Relaxed crystal structures

Zr2BC (Cmcm), relaxed in r2SCAN:
{"group": "Cmcm", "cell": {"a": 3.428, "b": 19.278, "c": 3.269}, "sites": [["Zr", "4c", 0, 0.0702, 0.25], ["Zr", "4c", 0, 0.3076, 0.25], ["B", "4c", 0, 0.4755, 0.25], ["C", "4c", 0, 0.1889, 0.25]]}
